Relaxed structures from a DFT study of atomic Br adsorbed on Si-terminated tetragonal MoSi2(112) precovered with 7.3 Si per nm²

They can include metastable forms and reference structures, such as a clean host or a free molecule. Learned potentials proposed many of the starting structures, and made any amorphous part.

A slab (Mo24Si69), relaxed in rev-vdW-DF2 with the first 48 atoms held:
93
Lattice="12.8556 0 0 -3.222 9.6417 0 0 0 25" pbc="T T F"
Si 3.178 3.18 6
Si 9.606 3.18 6
Si -0.039 6.394 6
Si 6.389 6.394 6
Si 3.172 9.608 6
Si 9.6 9.608 6
Si 5.609 2.397 6.673
Si 12.036 2.397 6.673
Si 2.392 5.611 6.673
Si 8.82 5.611 6.673
Si -0.825 8.825 6.673
Si 5.603 8.825 6.673
Mo 1.581 1.583 7.321
Mo 8.009 1.583 7.321
Mo 4.793 4.797 7.321
Mo 11.22 4.797 7.321
Mo 1.576 8.011 7.321
Mo 8.004 8.011 7.321
Si 3.982 0.769 7.968
Si 10.41 0.769 7.968
Si 0.765 3.983 7.968
Si 7.193 3.983 7.968
Si 3.977 7.197 7.968
Si 10.404 7.197 7.968
Si 3.196 3.199 8.641
Si 9.624 3.199 8.641
Si -0.02 6.413 8.641
Si 6.407 6.413 8.641
Si 3.191 9.627 8.641
Si 9.619 9.627 8.641
Mo 5.597 2.385 9.289
Mo 12.024 2.385 9.289
Mo 2.38 5.599 9.289
Mo 8.808 5.599 9.289
Mo -0.836 8.813 9.289
Mo 5.591 8.813 9.289
Si 1.57 1.571 9.937
Si 7.997 1.571 9.937
Si 4.781 4.785 9.937
Si 11.209 4.785 9.937
Si 1.564 7.999 9.937
Si 7.992 7.999 9.937
Si 4 0.787 10.609
Si 10.428 0.787 10.609
Si 0.784 4.001 10.609
Si 7.212 4.001 10.609
Si 3.995 7.215 10.609
Si 10.423 7.215 10.609
Mo 3.195 3.188 11.264
Mo 9.603 3.191 11.286
Mo -0.028 6.403 11.313
Mo 6.388 6.399 11.289
Mo 3.181 9.619 11.287
Mo 9.615 9.619 11.274
Si 2.397 5.595 11.934
Si -0.85 8.808 11.92
Si 5.599 2.38 11.959
Si 12.009 2.386 11.989
Si 8.802 5.587 11.974
Si 5.597 8.836 11.959
Si 1.576 1.587 12.547
Si 8.029 1.595 12.544
Si 4.774 4.793 12.53
Si 1.589 8.014 12.48
Si 8.015 8.031 12.507
Si 11.238 4.779 12.562
Mo 3.986 0.733 13.216
Mo 10.417 0.777 13.183
Mo 0.862 4.005 13.192
Mo 10.397 7.232 13.222
Mo 3.991 7.265 13.24
Mo 7.228 4.014 13.27
Si 6.413 0.046 13.841
Si 3.197 3.13 13.803
Si 6.367 6.354 13.806
Si -3.217 9.638 13.803
Si 9.694 3.184 13.872
Si -0.038 6.346 13.898
Si 2.423 5.54 14.595
Si -0.781 8.724 14.563
Si 5.674 8.629 14.729
Si 8.751 5.681 14.81
Si 7.251 2.078 14.971
Si 0.647 2.166 14.973
Si 5.077 4.292 14.962
Si 1.65 8.066 15.018
Si 11.051 4.96 15.091
Si 8.041 7.924 15.104
Si 4.875 1.926 15.438
Si 9.352 1.12 15.548
Si 2.692 1.066 15.741
Si 11.667 0.763 15.823
Si 4.164 6.34 15.944

A slab (Mo24Si69), relaxed in rev-vdW-DF2 with the first 48 atoms held:
93
Lattice="12.8556 0 0 -3.222 9.6417 0 0 0 25" pbc="T T F"
Si 3.178 3.18 6
Si 9.606 3.18 6
Si -0.039 6.394 6
Si 6.389 6.394 6
Si 3.172 9.608 6
Si 9.6 9.608 6
Si 5.609 2.397 6.673
Si 12.036 2.397 6.673
Si 2.392 5.611 6.673
Si 8.82 5.611 6.673
Si -0.825 8.825 6.673
Si 5.603 8.825 6.673
Mo 1.581 1.583 7.321
Mo 8.009 1.583 7.321
Mo 4.793 4.797 7.321
Mo 11.22 4.797 7.321
Mo 1.576 8.011 7.321
Mo 8.004 8.011 7.321
Si 3.982 0.769 7.968
Si 10.41 0.769 7.968
Si 0.765 3.983 7.968
Si 7.193 3.983 7.968
Si 3.977 7.197 7.968
Si 10.404 7.197 7.968
Si 3.196 3.199 8.641
Si 9.624 3.199 8.641
Si -0.02 6.413 8.641
Si 6.407 6.413 8.641
Si 3.191 9.627 8.641
Si 9.619 9.627 8.641
Mo 5.597 2.385 9.289
Mo 12.024 2.385 9.289
Mo 2.38 5.599 9.289
Mo 8.808 5.599 9.289
Mo -0.836 8.813 9.289
Mo 5.591 8.813 9.289
Si 1.57 1.571 9.937
Si 7.997 1.571 9.937
Si 4.781 4.785 9.937
Si 11.209 4.785 9.937
Si 1.564 7.999 9.937
Si 7.992 7.999 9.937
Si 4 0.787 10.609
Si 10.428 0.787 10.609
Si 0.784 4.001 10.609
Si 7.212 4.001 10.609
Si 3.995 7.215 10.609
Si 10.423 7.215 10.609
Mo 3.181 3.187 11.266
Mo 9.607 3.182 11.272
Mo -0.029 6.398 11.33
Mo 6.399 6.402 11.301
Mo 3.178 9.619 11.278
Mo 9.604 9.618 11.281
Si 2.38 5.592 11.94
Si 8.813 5.578 11.945
Si -0.837 8.82 11.907
Si 5.583 8.829 11.911
Si 5.597 2.381 11.953
Si 12.023 2.376 11.955
Si 1.589 1.572 12.534
Si 4.782 4.811 12.544
Si 11.221 4.802 12.539
Si 8.023 8.021 12.474
Si 7.99 1.554 12.56
Si 1.6 8.014 12.652
Mo 3.994 0.802 13.197
Mo 10.431 0.76 13.218
Mo 4.029 7.258 13.216
Mo 10.399 7.257 13.23
Mo 0.824 3.995 13.272
Mo 7.249 4.021 13.287
Si 0.008 0.012 13.838
Si 9.639 3.142 13.785
Si 3.211 3.202 13.776
Si 6.444 6.407 13.833
Si 3.129 9.615 13.847
Si -0.017 6.373 13.913
Si -0.576 8.627 14.474
Si 8.89 5.552 14.623
Si 2.364 5.697 14.57
Si 5.63 8.725 14.555
Si 1.077 1.913 14.989
Si 7.391 1.984 14.98
Si -1.35 4.281 14.986
Si 5.006 4.402 15.012
Si 8.125 8.018 15.014
Si 11.498 1.909 15.329
Si 5.001 1.98 15.307
Si 3.002 0.762 15.947
Si 9.358 0.895 15.919
Si 10.636 6.346 15.973
Si 4.031 6.415 16.007

A slab (Mo24Si69), relaxed in rev-vdW-DF2 with the first 48 atoms held:
93
Lattice="12.8556 0 0 -3.222 9.6417 0 0 0 25" pbc="T T F"
Si 3.178 3.18 6
Si 9.606 3.18 6
Si -0.039 6.394 6
Si 6.389 6.394 6
Si 3.172 9.608 6
Si 9.6 9.608 6
Si 5.609 2.397 6.673
Si 12.036 2.397 6.673
Si 2.392 5.611 6.673
Si 8.82 5.611 6.673
Si -0.825 8.825 6.673
Si 5.603 8.825 6.673
Mo 1.581 1.583 7.321
Mo 8.009 1.583 7.321
Mo 4.793 4.797 7.321
Mo 11.22 4.797 7.321
Mo 1.576 8.011 7.321
Mo 8.004 8.011 7.321
Si 3.982 0.769 7.968
Si 10.41 0.769 7.968
Si 0.765 3.983 7.968
Si 7.193 3.983 7.968
Si 3.977 7.197 7.968
Si 10.404 7.197 7.968
Si 3.196 3.199 8.641
Si 9.624 3.199 8.641
Si -0.02 6.413 8.641
Si 6.407 6.413 8.641
Si 3.191 9.627 8.641
Si 9.619 9.627 8.641
Mo 5.597 2.385 9.289
Mo 12.024 2.385 9.289
Mo 2.38 5.599 9.289
Mo 8.808 5.599 9.289
Mo -0.836 8.813 9.289
Mo 5.591 8.813 9.289
Si 1.57 1.571 9.937
Si 7.997 1.571 9.937
Si 4.781 4.785 9.937
Si 11.209 4.785 9.937
Si 1.564 7.999 9.937
Si 7.992 7.999 9.937
Si 4 0.787 10.609
Si 10.428 0.787 10.609
Si 0.784 4.001 10.609
Si 7.212 4.001 10.609
Si 3.995 7.215 10.609
Si 10.423 7.215 10.609
Mo 3.177 3.2 11.32
Mo 9.624 3.186 11.265
Mo -0.044 6.403 11.287
Mo 6.404 6.396 11.294
Mo 3.174 9.623 11.283
Mo 9.625 9.604 11.294
Si 5.597 2.395 11.95
Si 8.82 5.585 11.909
Si 5.589 8.812 11.931
Si 11.993 2.361 11.993
Si 2.393 5.615 11.954
Si -0.836 8.833 11.976
Si 8.043 1.595 12.518
Si 11.204 4.785 12.451
Si 8.018 8.005 12.499
Si 1.576 8.063 12.517
Si 1.599 1.581 12.613
Si 4.799 4.782 12.571
Mo 10.389 0.703 13.193
Mo 4.036 0.829 13.226
Mo 7.254 4.02 13.151
Mo 10.43 7.15 13.239
Mo 3.998 7.253 13.177
Mo 0.778 4.067 13.287
Si 0.011 6.478 13.766
Si -3.192 9.569 13.832
Si 3.154 3.303 13.909
Si 6.269 6.336 13.872
Si 3.171 9.575 13.871
Si 9.574 3.119 13.952
Si 6.192 2.179 14.53
Si 8.598 5.783 14.526
Si 2.361 5.76 14.701
Si 5.532 8.926 14.698
Si -1.369 4.462 14.82
Si 0.622 2.139 15.003
Si 1.541 8.008 15.062
Si 7.734 8.168 15.092
Si 4.589 5.093 15.159
Si -1.156 8.109 15.246
Si 2.507 0.776 15.312
Si 9.268 1.424 15.649
Si 11.574 0.886 15.697
Si 4.237 2.269 15.815
Si 10.381 6.227 16.016

A slab (Mo24Si69), relaxed in rev-vdW-DF2 with the first 48 atoms held:
93
Lattice="12.8556 0 0 -3.222 9.6417 0 0 0 25" pbc="T T F"
Si 3.178 3.18 6
Si 9.606 3.18 6
Si -0.039 6.394 6
Si 6.389 6.394 6
Si 3.172 9.608 6
Si 9.6 9.608 6
Si 5.609 2.397 6.673
Si 12.036 2.397 6.673
Si 2.392 5.611 6.673
Si 8.82 5.611 6.673
Si -0.825 8.825 6.673
Si 5.603 8.825 6.673
Mo 1.581 1.583 7.321
Mo 8.009 1.583 7.321
Mo 4.793 4.797 7.321
Mo 11.22 4.797 7.321
Mo 1.576 8.011 7.321
Mo 8.004 8.011 7.321
Si 3.982 0.769 7.968
Si 10.41 0.769 7.968
Si 0.765 3.983 7.968
Si 7.193 3.983 7.968
Si 3.977 7.197 7.968
Si 10.404 7.197 7.968
Si 3.196 3.199 8.641
Si 9.624 3.199 8.641
Si -0.02 6.413 8.641
Si 6.407 6.413 8.641
Si 3.191 9.627 8.641
Si 9.619 9.627 8.641
Mo 5.597 2.385 9.289
Mo 12.024 2.385 9.289
Mo 2.38 5.599 9.289
Mo 8.808 5.599 9.289
Mo -0.836 8.813 9.289
Mo 5.591 8.813 9.289
Si 1.57 1.571 9.937
Si 7.997 1.571 9.937
Si 4.781 4.785 9.937
Si 11.209 4.785 9.937
Si 1.564 7.999 9.937
Si 7.992 7.999 9.937
Si 4 0.787 10.609
Si 10.428 0.787 10.609
Si 0.784 4.001 10.609
Si 7.212 4.001 10.609
Si 3.995 7.215 10.609
Si 10.423 7.215 10.609
Mo 3.177 3.189 11.279
Mo 9.616 3.183 11.274
Mo -0.037 6.403 11.311
Mo 6.408 6.397 11.326
Mo 3.174 9.626 11.287
Mo 9.599 9.614 11.288
Si 8.821 5.584 11.941
Si -0.842 8.827 11.916
Si 5.575 8.816 11.911
Si 5.598 2.383 11.952
Si 12.027 2.379 11.952
Si 2.374 5.586 11.965
Si 1.578 1.569 12.533
Si 8.001 1.569 12.532
Si 11.214 4.802 12.537
Si 1.586 8.032 12.528
Si 8.024 8.011 12.49
Si 4.802 4.803 12.56
Mo 10.416 0.744 13.229
Mo 3.977 0.809 13.185
Mo 7.282 4 13.238
Mo 3.976 7.263 13.192
Mo 0.811 3.998 13.275
Mo -2.418 7.264 13.265
Si -0.01 0.027 13.842
Si 9.65 3.139 13.784
Si 3.197 3.177 13.771
Si 0.006 6.34 13.853
Si 6.412 6.368 13.904
Si 3.096 9.64 13.9
Si -0.591 8.658 14.549
Si 5.643 8.736 14.516
Si 8.867 5.515 14.609
Si 2.571 5.523 14.76
Si 1.021 1.952 14.98
Si 7.362 2.038 14.96
Si -1.361 4.31 14.989
Si 8.159 8.023 15.042
Si 4.813 4.63 15.099
Si 1.904 7.76 15.177
Si 4.955 2.095 15.251
Si 11.456 1.93 15.351
Si 2.976 0.86 15.92
Si 9.315 0.917 15.903
Si 10.548 6.331 16

A slab (BrMo24Si69), relaxed in rev-vdW-DF2 with the first 48 atoms held:
94
Lattice="12.8556 0 0 -3.222 9.6417 0 0 0 25" pbc="T T F"
Si 3.178 3.18 6
Si 9.606 3.18 6
Si -0.039 6.394 6
Si 6.389 6.394 6
Si 3.172 9.608 6
Si 9.6 9.608 6
Si 5.609 2.397 6.673
Si 12.036 2.397 6.673
Si 2.392 5.611 6.673
Si 8.82 5.611 6.673
Si -0.825 8.825 6.673
Si 5.603 8.825 6.673
Mo 1.581 1.583 7.321
Mo 8.009 1.583 7.321
Mo 4.793 4.797 7.321
Mo 11.22 4.797 7.321
Mo 1.576 8.011 7.321
Mo 8.004 8.011 7.321
Si 3.982 0.769 7.968
Si 10.41 0.769 7.968
Si 0.765 3.983 7.968
Si 7.193 3.983 7.968
Si 3.977 7.197 7.968
Si 10.404 7.197 7.968
Si 3.196 3.199 8.641
Si 9.624 3.199 8.641
Si -0.02 6.413 8.641
Si 6.407 6.413 8.641
Si 3.191 9.627 8.641
Si 9.619 9.627 8.641
Mo 5.597 2.385 9.289
Mo 12.024 2.385 9.289
Mo 2.38 5.599 9.289
Mo 8.808 5.599 9.289
Mo -0.836 8.813 9.289
Mo 5.591 8.813 9.289
Si 1.57 1.571 9.937
Si 7.997 1.571 9.937
Si 4.781 4.785 9.937
Si 11.209 4.785 9.937
Si 1.564 7.999 9.937
Si 7.992 7.999 9.937
Si 4 0.787 10.609
Si 10.428 0.787 10.609
Si 0.784 4.001 10.609
Si 7.212 4.001 10.609
Si 3.995 7.215 10.609
Si 10.423 7.215 10.609
Mo 3.179 3.192 11.274
Mo 9.608 3.178 11.269
Mo -0.035 6.398 11.328
Mo 6.395 6.402 11.289
Mo 3.184 9.618 11.274
Mo 9.602 9.613 11.287
Si 2.37 5.609 11.932
Si 8.808 5.565 11.923
Si 5.584 8.83 11.897
Si 5.603 2.399 11.963
Si 12.031 2.369 11.957
Si -0.828 8.806 12.019
Si 8.014 1.56 12.517
Si 4.777 4.816 12.505
Si 11.222 4.805 12.542
Si 8.016 8.015 12.462
Si 1.618 1.554 12.578
Si 1.579 8.055 12.677
Mo 10.424 0.749 13.213
Mo 4.072 0.879 13.218
Mo 10.335 7.2 13.225
Mo 4.023 7.256 13.196
Mo 0.812 3.996 13.284
Mo 7.226 4.018 13.286
Si 3.193 3.243 13.792
Si 9.659 3.169 13.778
Si 6.371 6.393 13.814
Si -3.212 9.623 13.827
Si 3.145 9.603 13.846
Si 0.046 6.457 13.886
Si 5.621 8.685 14.54
Si 2.325 5.748 14.553
Si 8.709 5.686 14.593
Si 7.698 1.876 14.95
Si -1.24 4.161 14.927
Si 1.034 1.865 15.049
Si 5.414 2.266 14.993
Si 4.955 4.567 15.016
Si 8.047 8.009 15.026
Si -1.193 7.966 15.223
Si 11.497 1.823 15.316
Si 2.931 0.485 15.439
Si 10.558 6.035 15.958
Si 3.957 6.54 16.009
Si 9.472 0.691 16.071
Br 3.903 0.738 17.506

A slab (BrMo24Si69), relaxed in rev-vdW-DF2 with the first 48 atoms held:
94
Lattice="12.8556 0 0 -3.222 9.6417 0 0 0 25" pbc="T T F"
Si 3.178 3.18 6
Si 9.606 3.18 6
Si -0.039 6.394 6
Si 6.389 6.394 6
Si 3.172 9.608 6
Si 9.6 9.608 6
Si 5.609 2.397 6.673
Si 12.036 2.397 6.673
Si 2.392 5.611 6.673
Si 8.82 5.611 6.673
Si -0.825 8.825 6.673
Si 5.603 8.825 6.673
Mo 1.581 1.583 7.321
Mo 8.009 1.583 7.321
Mo 4.793 4.797 7.321
Mo 11.22 4.797 7.321
Mo 1.576 8.011 7.321
Mo 8.004 8.011 7.321
Si 3.982 0.769 7.968
Si 10.41 0.769 7.968
Si 0.765 3.983 7.968
Si 7.193 3.983 7.968
Si 3.977 7.197 7.968
Si 10.404 7.197 7.968
Si 3.196 3.199 8.641
Si 9.624 3.199 8.641
Si -0.02 6.413 8.641
Si 6.407 6.413 8.641
Si 3.191 9.627 8.641
Si 9.619 9.627 8.641
Mo 5.597 2.385 9.289
Mo 12.024 2.385 9.289
Mo 2.38 5.599 9.289
Mo 8.808 5.599 9.289
Mo -0.836 8.813 9.289
Mo 5.591 8.813 9.289
Si 1.57 1.571 9.937
Si 7.997 1.571 9.937
Si 4.781 4.785 9.937
Si 11.209 4.785 9.937
Si 1.564 7.999 9.937
Si 7.992 7.999 9.937
Si 4 0.787 10.609
Si 10.428 0.787 10.609
Si 0.784 4.001 10.609
Si 7.212 4.001 10.609
Si 3.995 7.215 10.609
Si 10.423 7.215 10.609
Mo 3.185 3.182 11.26
Mo 9.601 3.177 11.289
Mo -0.026 6.396 11.315
Mo 6.393 6.403 11.287
Mo 3.172 9.624 11.28
Mo 9.604 9.618 11.281
Si 2.377 5.578 11.892
Si -0.834 8.832 11.878
Si 5.612 2.385 11.953
Si 12.014 2.374 11.986
Si 8.814 5.599 11.958
Si 5.576 8.83 11.978
Si 1.598 1.57 12.503
Si 4.769 4.817 12.54
Si 11.212 4.805 12.508
Si 8.029 8.021 12.534
Si 8.011 1.541 12.616
Si 1.579 8.024 12.621
Mo 3.994 0.794 13.191
Mo 3.952 7.228 13.185
Mo -2.388 7.259 13.171
Mo 10.502 0.81 13.284
Mo 0.807 3.969 13.267
Mo 7.229 4.069 13.308
Si 3.221 3.228 13.773
Si 9.611 3.219 13.815
Si 6.381 6.48 13.777
Si 3.152 9.606 13.839
Si -0.082 6.335 13.902
Si -3.176 9.586 13.851
Si 2.214 5.861 14.448
Si -0.569 8.622 14.426
Si 8.768 5.86 14.647
Si 1.36 1.794 14.955
Si 7.306 2.039 14.998
Si 11.94 2.202 14.991
Si 5.098 4.311 14.97
Si -1.426 4.456 15.002
Si 7.761 8.108 15.057
Si 5.201 8.108 15.217
Si 4.976 1.916 15.301
Si 9.155 0.7 15.466
Si 3.956 6.197 15.97
Si 10.59 6.497 15.971
Si 3.107 0.6 16.078
Br 10.095 1.066 17.534

A slab (BrMo24Si69), relaxed in rev-vdW-DF2 with the first 48 atoms held:
94
Lattice="12.8556 0 0 -3.222 9.6417 0 0 0 25" pbc="T T F"
Si 3.178 3.18 6
Si 9.606 3.18 6
Si -0.039 6.394 6
Si 6.389 6.394 6
Si 3.172 9.608 6
Si 9.6 9.608 6
Si 5.609 2.397 6.673
Si 12.036 2.397 6.673
Si 2.392 5.611 6.673
Si 8.82 5.611 6.673
Si -0.825 8.825 6.673
Si 5.603 8.825 6.673
Mo 1.581 1.583 7.321
Mo 8.009 1.583 7.321
Mo 4.793 4.797 7.321
Mo 11.22 4.797 7.321
Mo 1.576 8.011 7.321
Mo 8.004 8.011 7.321
Si 3.982 0.769 7.968
Si 10.41 0.769 7.968
Si 0.765 3.983 7.968
Si 7.193 3.983 7.968
Si 3.977 7.197 7.968
Si 10.404 7.197 7.968
Si 3.196 3.199 8.641
Si 9.624 3.199 8.641
Si -0.02 6.413 8.641
Si 6.407 6.413 8.641
Si 3.191 9.627 8.641
Si 9.619 9.627 8.641
Mo 5.597 2.385 9.289
Mo 12.024 2.385 9.289
Mo 2.38 5.599 9.289
Mo 8.808 5.599 9.289
Mo -0.836 8.813 9.289
Mo 5.591 8.813 9.289
Si 1.57 1.571 9.937
Si 7.997 1.571 9.937
Si 4.781 4.785 9.937
Si 11.209 4.785 9.937
Si 1.564 7.999 9.937
Si 7.992 7.999 9.937
Si 4 0.787 10.609
Si 10.428 0.787 10.609
Si 0.784 4.001 10.609
Si 7.212 4.001 10.609
Si 3.995 7.215 10.609
Si 10.423 7.215 10.609
Mo 3.189 3.191 11.277
Mo 9.599 3.188 11.255
Mo -0.026 6.398 11.335
Mo 6.395 6.402 11.306
Mo 3.173 9.614 11.276
Mo 9.605 9.618 11.272
Si 12.03 2.385 11.935
Si 2.382 5.584 11.938
Si -0.848 8.82 11.891
Si 5.585 8.843 11.904
Si 5.6 2.379 11.955
Si 8.814 5.581 11.955
Si 1.585 1.561 12.544
Si 11.215 4.787 12.531
Si 8.02 8.039 12.491
Si 7.994 1.552 12.556
Si 4.784 4.808 12.578
Si 1.595 8.012 12.647
Mo 3.992 0.779 13.199
Mo 10.428 0.815 13.171
Mo 0.831 3.971 13.243
Mo 10.39 7.258 13.228
Mo 7.254 4.008 13.303
Mo 4.05 7.264 13.264
Si 3.222 3.195 13.798
Si 9.653 3.172 13.778
Si 6.458 6.379 13.828
Si 3.151 9.604 13.849
Si -0.105 6.361 13.933
Si 9.592 9.637 13.86
Si -0.631 8.672 14.445
Si 2.149 5.805 14.505
Si 5.824 8.71 14.514
Si 8.876 5.604 14.688
Si -1.282 4.199 14.943
Si 1.095 1.903 14.986
Si 7.441 1.941 14.973
Si 5.201 4.112 14.993
Si 8.158 7.872 15.104
Si 11.528 1.855 15.324
Si 5.04 1.779 15.362
Si 4.113 6.101 15.589
Si 9.396 0.874 15.895
Si -2.077 6.285 15.926
Si 2.971 0.727 15.986
Br 4.386 7.081 17.599

A slab (BrMo24Si69), relaxed in rev-vdW-DF2 with the first 48 atoms held:
94
Lattice="12.8556 0 0 -3.222 9.6417 0 0 0 25" pbc="T T F"
Si 3.178 3.18 6
Si 9.606 3.18 6
Si -0.039 6.394 6
Si 6.389 6.394 6
Si 3.172 9.608 6
Si 9.6 9.608 6
Si 5.609 2.397 6.673
Si 12.036 2.397 6.673
Si 2.392 5.611 6.673
Si 8.82 5.611 6.673
Si -0.825 8.825 6.673
Si 5.603 8.825 6.673
Mo 1.581 1.583 7.321
Mo 8.009 1.583 7.321
Mo 4.793 4.797 7.321
Mo 11.22 4.797 7.321
Mo 1.576 8.011 7.321
Mo 8.004 8.011 7.321
Si 3.982 0.769 7.968
Si 10.41 0.769 7.968
Si 0.765 3.983 7.968
Si 7.193 3.983 7.968
Si 3.977 7.197 7.968
Si 10.404 7.197 7.968
Si 3.196 3.199 8.641
Si 9.624 3.199 8.641
Si -0.02 6.413 8.641
Si 6.407 6.413 8.641
Si 3.191 9.627 8.641
Si 9.619 9.627 8.641
Mo 5.597 2.385 9.289
Mo 12.024 2.385 9.289
Mo 2.38 5.599 9.289
Mo 8.808 5.599 9.289
Mo -0.836 8.813 9.289
Mo 5.591 8.813 9.289
Si 1.57 1.571 9.937
Si 7.997 1.571 9.937
Si 4.781 4.785 9.937
Si 11.209 4.785 9.937
Si 1.564 7.999 9.937
Si 7.992 7.999 9.937
Si 4 0.787 10.609
Si 10.428 0.787 10.609
Si 0.784 4.001 10.609
Si 7.212 4.001 10.609
Si 3.995 7.215 10.609
Si 10.423 7.215 10.609
Mo 3.18 3.183 11.261
Mo 9.604 3.194 11.269
Mo -0.029 6.395 11.33
Mo 6.398 6.402 11.29
Mo 3.175 9.62 11.272
Mo 9.609 9.606 11.275
Si 5.604 2.377 11.947
Si 2.385 5.604 11.931
Si -0.851 8.816 11.902
Si 5.593 8.844 11.925
Si 12.024 2.377 11.95
Si 8.808 5.581 11.977
Si 1.585 1.54 12.535
Si 4.775 4.806 12.525
Si 8.019 8.034 12.509
Si 7.997 1.554 12.555
Si 11.215 4.801 12.576
Si 1.602 8.017 12.649
Mo 3.995 0.805 13.193
Mo 10.423 0.806 13.172
Mo 4.025 7.263 13.208
Mo 0.868 3.971 13.262
Mo 7.226 4.024 13.274
Mo 10.41 7.239 13.272
Si 3.238 3.197 13.761
Si 9.626 3.16 13.8
Si 6.354 6.364 13.804
Si 3.142 9.604 13.847
Si 0.023 6.341 13.898
Si 9.585 9.616 13.864
Si -0.486 8.608 14.434
Si 2.43 5.641 14.565
Si 5.76 8.645 14.594
Si 8.62 5.62 14.774
Si 7.338 2.009 14.945
Si -1.139 3.873 14.917
Si 1.184 1.821 14.972
Si 5.021 4.361 15.011
Si 8.056 7.888 15.133
Si 4.983 1.96 15.325
Si 11.572 1.603 15.506
Si 10.769 5.907 15.535
Si 9.308 0.942 15.776
Si 3.055 0.677 15.981
Si 4.094 6.414 15.979
Br -1.725 6.899 17.532

A slab (Mo24Si69), relaxed in rev-vdW-DF2 with the first 48 atoms held:
93
Lattice="12.8556 0 0 -3.222 9.6417 0 0 0 25" pbc="T T F"
Si 3.178 3.18 6
Si 9.606 3.18 6
Si -0.039 6.394 6
Si 6.389 6.394 6
Si 3.172 9.608 6
Si 9.6 9.608 6
Si 5.609 2.397 6.673
Si 12.036 2.397 6.673
Si 2.392 5.611 6.673
Si 8.82 5.611 6.673
Si -0.825 8.825 6.673
Si 5.603 8.825 6.673
Mo 1.581 1.583 7.321
Mo 8.009 1.583 7.321
Mo 4.793 4.797 7.321
Mo 11.22 4.797 7.321
Mo 1.576 8.011 7.321
Mo 8.004 8.011 7.321
Si 3.982 0.769 7.968
Si 10.41 0.769 7.968
Si 0.765 3.983 7.968
Si 7.193 3.983 7.968
Si 3.977 7.197 7.968
Si 10.404 7.197 7.968
Si 3.196 3.199 8.641
Si 9.624 3.199 8.641
Si -0.02 6.413 8.641
Si 6.407 6.413 8.641
Si 3.191 9.627 8.641
Si 9.619 9.627 8.641
Mo 5.597 2.385 9.289
Mo 12.024 2.385 9.289
Mo 2.38 5.599 9.289
Mo 8.808 5.599 9.289
Mo -0.836 8.813 9.289
Mo 5.591 8.813 9.289
Si 1.57 1.571 9.937
Si 7.997 1.571 9.937
Si 4.781 4.785 9.937
Si 11.209 4.785 9.937
Si 1.564 7.999 9.937
Si 7.992 7.999 9.937
Si 4 0.787 10.609
Si 10.428 0.787 10.609
Si 0.784 4.001 10.609
Si 7.212 4.001 10.609
Si 3.995 7.215 10.609
Si 10.423 7.215 10.609
Mo 3.188 3.186 11.269
Mo 9.596 3.19 11.27
Mo -0.032 6.4 11.328
Mo 6.393 6.396 11.298
Mo 3.174 9.618 11.282
Mo 9.617 9.613 11.271
Si 2.374 5.573 11.915
Si 8.815 5.593 11.946
Si -0.835 8.828 11.891
Si 5.61 2.382 11.959
Si 12.02 2.372 11.972
Si 5.577 8.826 11.973
Si 1.595 1.579 12.538
Si 4.779 4.81 12.549
Si 11.214 4.799 12.53
Si 8.011 8.035 12.48
Si 8.015 1.538 12.582
Si 1.575 8.02 12.637
Mo 4.002 0.8 13.198
Mo 10.47 0.782 13.18
Mo 3.973 7.223 13.194
Mo 10.414 7.27 13.212
Mo 0.818 3.994 13.277
Mo 7.26 4.047 13.32
Si 0.022 0.023 13.827
Si 3.215 3.215 13.795
Si 9.65 3.161 13.782
Si 6.461 6.472 13.809
Si 3.157 9.61 13.839
Si -0.105 6.37 13.938
Si 2.213 5.855 14.47
Si -0.601 8.677 14.457
Si 8.911 5.631 14.635
Si 1.048 1.916 14.996
Si 7.412 1.949 14.994
Si -1.33 4.234 14.993
Si 5.115 4.324 14.975
Si 8.039 8.098 14.959
Si 5.211 8.153 15.152
Si 5.017 1.934 15.313
Si 11.488 1.861 15.44
Si 9.377 0.683 15.561
Si 2.986 0.784 15.959
Si 3.98 6.224 15.964
Si 10.727 6.337 15.952
